Relaxed structures: amorphous As50Sb11Te39

A learned potential made each cell by melting and quenching, and DFT then relaxed it at 0 K.

A cell of the glass, with its volume free (As49Sb11Te38), relaxed in r2SCAN+rVV10:
98
Lattice="14.4781 0 0 0 14.4781 0 0 0 14.4781" pbc="T T T"
As 3.923 12.037 0.042
As 14.264 1.492 0.105
As 11.725 1.273 0.24
As 5.802 8.892 0.227
As 3.045 6.158 0.812
As 1.624 12.626 0.795
Te 7.442 2.082 0.916
Sb 7.099 13.725 1.074
Sb 10.431 10.063 1.284
As 4.448 4.211 1.513
As 11.359 13.654 1.475
Te 0.201 3.462 1.79
Te 1.372 9.027 1.845
As 4.732 7.56 1.971
As 6.383 5.698 2.14
Te 12.507 6.4 2.312
Te 10.22 4.81 2.699
As 9.235 14.241 2.671
Te 7.3 10.652 2.91
As 1.801 11.383 2.941
Sb 2.579 2.585 3.112
Te 5.45 14.39 3.246
Sb 13.356 14.186 3.357
Te 11.587 8.678 3.469
As 11.17 2.491 3.673
As 13.952 11.58 3.743
Sb 4.952 11.757 4.122
Te 9.369 12.142 4.204
As 7.627 3.557 4.401
Te 2.093 4.888 4.681
Te 8.296 7.343 5.033
As 9.217 1.776 5.107
Te 1.327 0.586 5.177
As 12.827 3.293 5.308
As 4.617 5.254 5.334
Te 4.158 8.651 5.493
Te 11.619 13.983 5.534
Te 5.384 2.754 5.626
As 11.667 5.416 5.717
As 14.476 11.763 6.178
As 2.467 12.216 6.209
As 7.788 5.139 6.32
As 0.587 9.352 6.625
Sb 6.719 8.839 6.85
Te 5.768 12.14 6.899
Te 7.223 14.429 7.047
As 12.207 1.922 7.299
As 9.806 2.436 7.434
Te 13.716 5.794 7.427
As 2.862 9.978 7.356
As 1.372 1.79 7.511
As 9.969 4.882 7.464
Sb 10.423 10.232 7.511
As 3.747 6.12 7.553
Te 3.813 0.949 8.21
As 12.41 7.956 8.243
Te 9.471 12.841 8.429
As 2.679 13.059 8.542
As 0.468 14.202 8.634
Te 5.881 6.98 8.804
As 14.329 9.302 9.022
Te 12.145 11.612 9.202
Te 12.679 3.836 9.309
Te 4.161 4.192 9.407
Te 9.095 8.682 9.527
Te 1.616 7.401 9.746
As 1.795 3.306 10.246
As 11.202 7.166 10.229
Sb 7.312 11.616 10.315
As 9.063 0.721 10.378
Te 7.16 2.547 10.62
Te 8.664 4.909 10.775
As 11.139 1.944 11.047
Te 6.002 13.983 10.993
As 0.608 0.285 11.052
As 14.267 6.145 11.179
As 2.933 1.28 11.277
Te 4.463 10.3 11.289
Te 0.872 12.175 11.615
Sb 11.902 9.111 12.124
As 3.601 12.682 12.106
As 1.219 4.444 12.37
Te 9.16 11.616 12.442
As 11.672 0.019 12.56
As 13.747 2.899 12.56
As 9.199 14.246 12.713
Te 3.838 6.25 12.766
Sb 9.818 3.419 12.873
As 6.282 7.19 12.983
Te 14.194 7.785 13.235
Te 12.199 4.802 13.514
Sb 5.503 3.352 13.676
As 3.625 9.658 13.761
Te 9.999 7.959 13.919
Te 3.103 1.403 13.956
As 0.681 10.574 14.186
As 7.365 5.503 14.371
Te 12.634 11.453 14.354

A cell of the glass, with its volume free (As51Sb11Te40), relaxed in r2SCAN+rVV10:
102
Lattice="14.6507 0 0 0 14.6507 0 0 0 14.6507" pbc="T T T"
As 4.896 4.292 0.021
Te 5.766 10.518 0.031
Te 1.933 13.396 0.072
Te 4.054 8.2 0.207
As 1.865 9.713 0.458
Te 12.036 13.425 0.944
As 0.13 7.988 1.092
As 13.974 11.638 1.092
As 1.314 4.499 1.362
Sb 5.681 13.568 1.361
As 12.752 9.472 1.506
Te 10.434 4.049 1.589
As 9.916 7.564 1.723
Te 3.055 2.619 1.86
As 13.102 2.361 2.284
Te 9.322 10.109 2.293
As 7.778 6.427 2.397
Te 9.245 0.148 2.644
Te 6.739 1.364 2.684
As 1.872 10.204 2.923
Te 0.822 1.304 3.091
As 6.717 8.474 3.319
Te 3.611 13.558 3.256
As 13.068 4.631 3.351
As 0.767 8.121 3.537
As 14.564 12.002 3.456
As 13.46 9.64 3.909
As 9.597 3.5 3.982
Te 11.914 12.658 4.264
Te 4.157 10.306 4.439
Te 7.999 12.721 4.368
Te 5.975 4.404 4.517
As 8.369 5.565 4.636
Te 4.571 7.476 4.568
As 9.853 9.812 4.873
Te 0.572 4.234 4.981
Te 11.53 7.829 4.996
Sb 5.569 0.005 5.096
As 11.605 4.145 5.284
As 12.346 1.79 5.557
As 7.815 8.531 5.554
Te 3.398 1.876 5.829
As 0.342 14.563 6.165
As 1.185 10.543 6.304
Te 6.623 10.748 6.323
As 13.114 12.981 6.571
As 2.936 12.285 6.738
As 10.476 1.022 6.944
Sb 0.182 6.263 6.952
Sb 5.088 3.675 7.142
As 14.256 2.082 7.156
As 2.633 8.804 7.363
Sb 9.655 11.756 7.362
Te 7.046 1.694 7.705
Te 8.515 4.291 8.043
As 14.524 11.548 8.217
As 1.319 13.572 8.187
As 11.447 13.765 8.196
As 3.906 10.715 8.439
Te 12.56 5.438 8.49
Te 5.637 13.8 8.5
Te 1.883 4.869 8.748
Te 11.206 9.735 8.711
Sb 10.956 2.632 9.083
Te 5.177 7.539 9.134
As 1.236 8.398 9.364
Te 13.485 1.197 9.593
As 3.257 1.138 9.911
Te 8.29 12.033 9.891
As 1.925 10.718 9.973
Te 9.245 0.492 10.286
Sb 14.313 4.433 10.534
As 5.595 0.618 10.755
Sb 7.936 3.434 10.831
As 3.061 7.502 10.809
As 2.696 13.534 10.781
As 10.248 10.58 10.991
As 5.551 4.616 11.11
Te 6.946 8.189 11.117
As 9.483 5.55 11.488
As 11.642 12.514 11.828
Sb 5.489 10.723 11.854
Te 2.265 2.513 11.965
As 2.995 9.699 12.016
Te 14.032 11.492 12.131
Te 14.619 6.818 12.239
Te 11.448 3.977 12.342
As 4.667 13.526 12.282
Sb 0.573 14.126 12.351
As 4.885 2.793 12.705
As 9.717 0.616 12.902
Te 11.313 8.154 12.855
As 6.103 6.089 13.015
Te 8.506 13.016 13.602
Te 7.746 2.127 13.711
As 8.443 5.587 13.721
Te 2.647 5.53 13.99
As 10.752 11.706 14.003
Sb 12.644 5.935 14.114
As 8.994 8.02 14.092
As 4.039 0.226 14.248
Te 14.194 3.041 14.641

A cell of the glass, with its volume free (As49Sb11Te38), relaxed in r2SCAN+rVV10:
98
Lattice="14.4289 0 0 0 14.4289 0 0 0 14.4289" pbc="T T T"
Te 11.993 4.84 0.489
As 2.732 7.751 0.532
As 9.651 9.142 0.479
Sb 8.742 3.895 0.812
As 1.273 5.815 0.989
As 4.22 10.614 1.106
Te 5.187 13.045 1.316
As 6.251 9.224 1.472
Te 11.267 0.964 1.574
Te 6.607 2.193 1.84
Te 13.153 8.709 1.815
As 7.748 12.724 1.885
Te 1.026 12.024 2.245
Te 8.151 6.257 2.328
As 11.55 6.632 2.447
Te 10.916 12.042 2.463
Sb 5.418 5.388 2.639
Te 14.039 1.332 2.787
As 9.586 9.758 2.893
As 0.48 7.019 2.959
As 7.286 10.655 3.212
Te 3.007 10.41 3.476
As 13.307 5.21 3.569
As 8.599 1.7 3.701
Te 2.475 4.192 3.8
As 14.212 13.459 4.081
As 7.474 13.945 4.078
As 3.5 0.233 4.228
Te 4.796 7.59 4.299
As 9.553 12.897 4.921
As 9.71 4.769 5.16
As 7.616 3.389 5.302
Te 11.237 8.328 5.335
Sb 2.287 6.468 5.439
Sb 4.848 12.637 5.485
As 4.595 2.032 5.632
Sb 0.539 2.327 5.643
Te 10.679 0.627 5.714
Te 13.988 9.706 5.663
As 1.55 14.257 5.663
Te 8.613 7.073 5.789
Te 13.655 5.311 6.26
As 12.328 11.573 6.366
Te 8.44 11.186 6.847
Te 5.875 0.29 7.216
Te 5.591 5.762 7.156
Te 2.766 11.791 7.246
As 10.472 4.008 7.445
As 8.378 2.566 7.53
Te 4.081 9.353 7.548
Te 2.789 2.623 7.551
Te 13.126 1.337 7.784
As 3.085 5.27 7.791
Sb 12.252 7.377 7.778
As 10.743 10.336 7.915
As 13.433 12.571 8.398
As 9.97 6.104 8.617
Te 6.65 3.942 9.026
Sb 9.39 13.705 8.982
Sb 6.535 9.961 9.127
Te 14.413 10.186 9.337
As 11.355 12.037 9.664
As 13.623 4.961 9.851
As 6.038 12.501 9.856
Te 14.407 2.425 10.007
As 4.442 1.463 10.303
Te 10.518 1.509 10.383
As 1.726 13.438 10.374
Sb 1.966 7.387 10.504
As 8.98 10.12 10.706
Te 4.747 6.781 10.93
As 2.758 11.202 10.855
Sb 11.157 5.239 10.986
As 8.193 12.463 11.103
As 5.423 9.196 11.446
Te 6.777 1.291 11.548
As 3.847 3.575 11.498
As 13.915 13.333 11.461
Te 11.705 7.898 11.692
As 0.654 5.388 11.753
As 13.772 10.896 11.818
As 3.489 14.273 11.905
As 4.796 12.173 11.995
As 7.7 8.718 12.299
As 10.901 14.401 12.461
Te 7.52 4.884 12.911
As 1.535 8.487 12.958
As 1.543 10.925 12.969
Te 1.86 2.941 13.08
As 5.613 3.008 13.215
As 12.48 1.427 13.699
Sb 13.716 6.883 13.659
Te 14.261 13.919 13.996
Te 8.917 0.677 14.057
As 7.635 10.349 14.173
Te 11.219 11.178 14.184
Te 3.383 0.917 14.291
Te 4.879 6.267 14.269

A cell of the glass, with its volume free (As51Sb11Te40), relaxed in r2SCAN+rVV10:
102
Lattice="14.5967 0 0 0 14.5967 0 0 0 14.5967" pbc="T T T"
As 5.312 10.534 0.018
Te 0.206 8.052 0.349
Te 9.447 10.086 0.45
As 0.084 3.45 0.641
As 7.174 6.479 0.679
As 3.918 12.433 0.779
Te 10.054 4.367 1.067
Sb 11.943 11.249 1.068
Te 6.71 0.876 1.194
As 3.114 5.556 1.366
As 1.763 1.912 1.526
As 1.941 11.157 1.492
As 8.2 13.386 1.725
As 3.266 9.2 2.247
As 12.006 7.247 2.322
As 13.51 9.206 2.269
As 3.573 3.322 2.394
Te 10.393 0.114 2.541
As 5.156 12.481 2.902
Te 6.315 5.442 3.01
As 0.889 5.845 3.09
Te 6.736 9.282 3.403
Te 9.938 8.496 3.47
Te 13.995 13.54 3.472
As 6.563 1.894 3.604
As 8.209 3.769 3.812
Sb 11.441 12.279 3.831
Te 3.527 14.297 3.88
As 4.44 10.392 4.102
Te 12.168 3.593 4.173
Te 1.873 8.05 4.194
As 2.487 4.322 4.445
Sb 13.177 6.199 4.529
As 7.472 0.002 4.913
Te 0.856 11.857 5.151
As 9.569 1.279 5.345
Te 1.358 2.133 5.416
As 6.808 7.629 5.481
As 9.268 7.096 5.584
Te 12.824 9.831 5.78
As 5.066 2.878 5.864
Te 8.706 11.326 5.876
As 7.199 4.189 6.103
As 4.621 13.398 6.096
As 11.191 14.214 6.236
As 5.995 0.709 6.848
As 3.751 6.305 6.755
Sb 12.875 3.667 6.895
Te 1.13 6.075 7.132
As 2.579 9.669 7.134
Sb 10.361 9.152 7.25
As 6.308 9.262 7.344
As 2.558 13.577 7.446
Sb 13.508 12.114 7.466
Te 8.724 2.598 7.568
As 9.571 12.967 7.751
As 11.896 1.343 7.921
Te 4.39 4.137 8.2
Sb 1.604 2.664 8.269
Sb 10.694 5.06 8.261
As 4.216 8.231 8.313
Te 14.19 0.402 8.649
Sb 0.546 8.557 8.601
As 2.971 11.499 8.793
As 11.107 11.35 8.851
Te 7.84 7.883 8.993
Te 12.035 7.455 9.143
Te 6.215 12.831 9.239
Te 3.376 0.65 9.361
As 7.007 0.65 9.853
Te 0.526 11.475 9.851
Te 11.8 3.366 10.269
Te 9.501 0.275 10.679
Sb 14.111 5.477 10.698
Te 7.29 10.343 10.928
Te 6.034 6.684 11.05
Te 1.659 7.472 11.013
As 0.687 3.058 11.321
Sb 10.535 11.637 11.465
Te 12.69 13.509 11.723
As 9.519 7.29 11.926
As 8.899 4.876 12.1
Te 2.907 12.134 12.059
Te 6.286 1.34 12.296
Te 12.504 9.687 12.457
Te 2.977 3.5 12.616
As 7.379 8.222 12.696
As 3.724 9.773 12.824
As 10.942 3.825 13.035
Te 6.456 12.288 12.958
As 8.776 1.004 13.148
Te 0.957 0.024 13.169
As 13.964 2.134 13.205
Te 12.758 5.763 13.255
As 10.95 8.048 13.835
As 1.494 10.355 13.784
As 8.936 13.182 13.92
As 1.548 5.11 14.135
Te 4.807 6.545 14.069
As 3.05 1.233 14.162
As 7.821 4.31 14.301
Te 11.782 14.135 14.32

A cell of the glass, with its volume free (As49Sb11Te38), relaxed in r2SCAN+rVV10:
98
Lattice="14.3677 0 0 0 14.3677 0 0 0 14.3677" pbc="T T T"
As 5.901 9.433 0.33
As 2.052 10.867 0.387
Te 11.811 11.755 0.509
As 3.565 14.091 0.472
As 11.546 0.024 0.774
Te 6.752 5.873 0.861
As 6.941 11.564 0.986
Te 9.027 2.502 1.295
Te 10.643 7.06 1.263
As 9.127 14.238 1.35
Te 0.888 1.761 1.447
As 9.077 9.205 1.548
Te 5.517 1.017 1.641
As 2.643 8.828 1.602
As 13.42 8.837 2.095
As 2.547 12.528 2.131
Te 2.749 3.949 2.186
Sb 0.032 6.291 2.285
As 4.82 9.408 2.545
As 10.38 11.044 2.619
As 8.737 5.902 2.732
Te 4.803 5.945 3.231
As 4.606 11.773 3.207
As 13.828 12.939 3.279
Te 12.635 4.506 3.485
As 1.118 9.4 3.467
As 4.103 2.079 3.576
As 8.282 8.187 3.652
As 0.83 0.489 3.898
As 12.068 9.813 3.932
Sb 6.288 3.652 3.984
As 11.74 13.993 4.226
As 1.453 7.11 4.448
As 7.453 11.17 4.713
As 13.177 1.533 4.955
As 10.334 8.43 5.07
Te 7.906 13.751 5.088
Te 3.367 10.993 5.38
Te 9.946 2.373 5.481
As 14.218 11.94 5.64
Te 2.051 3.825 5.742
As 9.565 10.647 6.002
Te 5.523 0.297 6.056
Te 13.82 7.338 6.097
As 5.694 8.372 6.053
Sb 13.538 4.479 6.187
Te 10.255 5.02 6.281
As 12.07 12.948 6.501
As 1.214 13.853 6.532
Te 5.978 4.541 6.586
As 5.762 10.795 6.602
As 7.889 7.695 7.06
As 13.435 0.544 7.255
Te 3.718 7.368 7.419
Sb 7.797 2.623 7.725
Te 2.574 2.309 8.02
As 8.274 9.926 7.982
Te 0.558 10.264 8.141
As 1.75 12.514 8.713
As 9.442 4.528 8.77
Te 11.956 7.447 9.013
Sb 5.499 14.341 9.136
Te 1.138 6.053 9.303
Te 7.61 6.382 9.299
Sb 3.832 4.353 9.642
Te 5.325 10.999 9.629
Te 9.968 1.038 9.65
Te 8.125 13.344 9.828
Sb 2.792 8.344 9.947
Te 11.285 11.425 9.901
As 14.211 13.554 9.984
Sb 9.76 9.053 10.073
Te 6.162 2.548 10.237
Te 13.151 2.831 10.236
As 0.971 1.304 10.735
Sb 13.392 9.775 10.801
As 3.013 11.632 11.018
Te 4.935 7.16 11.483
Te 3.588 14.126 11.527
Sb 11.76 6.021 11.614
As 0.085 5.481 11.683
Te 7.242 10.224 11.704
As 10.331 2.315 12.06
Te 0.153 12.172 12.223
Te 3.058 3.594 12.343
As 13.698 1.693 12.57
As 10.927 14.353 12.698
Te 8.419 5.299 12.884
Te 11.58 8.54 12.902
Te 1.026 7.513 13.08
As 8.111 2.719 13.169
As 4.07 10.732 13.333
As 8.531 13.9 13.275
Sb 3.471 6.095 13.62
As 8.672 11.469 13.572
As 5.348 12.779 13.72
As 0.142 3.64 13.867
Te 11.996 4.28 14.327

A cell of the glass, with its volume free (As51Sb11Te40), relaxed in r2SCAN+rVV10:
102
Lattice="14.637 0 0 0 14.637 0 0 0 14.637" pbc="T T T"
As 3.213 5.456 0.08
As 12.021 2.239 0.312
Te 4.95 11.811 0.405
As 8.347 9.624 0.613
As 11.926 9.647 0.751
As 13.359 5.424 0.898
Te 3.944 1.962 0.993
As 0.36 7.368 1.04
Te 1.089 11.008 1.046
Te 7.514 6.077 1.485
Sb 2.431 14.144 1.516
Te 3.227 9.25 1.597
As 10.077 2.885 1.714
Sb 9.165 0.347 1.76
As 10.101 8.376 1.927
Te 12.345 11.923 1.99
As 8.587 11.525 2.239
As 2.124 6.09 2.268
Te 0.39 4.076 2.466
Te 0.061 0.298 2.95
Te 5.546 4.815 3.005
Te 6.677 0.853 3.212
As 14.454 11.11 3.339
Sb 5.84 8.669 3.351
Te 6.222 11.674 3.414
As 13.536 8.793 3.467
As 9.819 9.989 3.775
As 7.512 3.258 3.941
Te 10.794 14.335 3.988
As 12.38 2.972 4.105
Te 12.146 5.602 4.194
As 0.702 7.619 4.729
Te 3.094 3.061 4.828
Sb 2.254 9.826 4.872
As 8.058 8.807 4.987
Te 3.342 13.235 5.121
As 10.327 2.006 5.172
Te 9.651 5.837 5.24
Sb 0.955 0.274 5.64
Te 4.533 8.52 5.827
Te 12.343 9.393 5.794
As 7.092 10.839 5.942
Sb 4.794 0.954 5.982
As 13.598 2.527 6.242
Te 13.426 13.139 6.173
As 6.249 5.688 6.445
As 2.691 5.121 6.465
Te 7.154 3.195 6.591
As 9.214 11.907 6.623
Te 8.052 14.287 6.75
As 14.359 8.103 7.014
As 11.619 1.369 7.222
Sb 9.862 7.906 7.331
As 13.825 4.719 7.359
Te 1.466 9.992 7.626
As 4.57 4.843 8.038
As 1.393 4.057 8.281
Te 7.375 6.928 8.46
Te 10.571 3.429 8.558
As 14.048 12.79 8.718
Te 4.203 1.407 8.771
As 5.637 12.776 8.803
Te 8.939 10.804 9.046
As 12.388 10.957 9.123
Te 8.633 0.371 9.341
As 4.129 6.876 9.375
As 6.297 10.468 9.357
Te 11.469 7.09 9.469
As 12.828 4.211 9.582
Te 1.564 6.28 9.727
As 3.459 12.178 9.657
As 2.414 14.398 9.801
As 13.983 9.281 10.062
Te 12.573 14.449 10.18
Te 14.279 1.981 10.261
As 6.5 14.146 10.674
Sb 9.003 5.403 10.893
Te 6.671 3.603 10.994
As 0.653 11.151 11.125
As 11.582 11.801 11.308
Te 2.878 3.189 11.794
Sb 5.102 5.798 11.767
As 6.185 10.562 11.849
As 10.629 9.527 11.896
Te 7.486 7.507 12.046
As 4.048 11.811 12.111
As 7.731 12.494 12.061
Sb 3.387 0.409 12.322
As 13.015 8.907 12.349
Te 2.497 9.654 12.26
Te 9.418 1.269 12.521
As 11.366 3.139 12.715
As 13.505 11.297 12.84
Te 14.196 4.979 13.028
As 10.123 5.111 13.396
As 1.434 6.768 13.47
Te 0.967 14.45 13.684
Te 11.372 14.459 13.947
As 10.189 10.806 14.03
Te 6.652 13.816 14.095
As 2.035 3.325 14.362
Sb 8.188 3.755 14.613
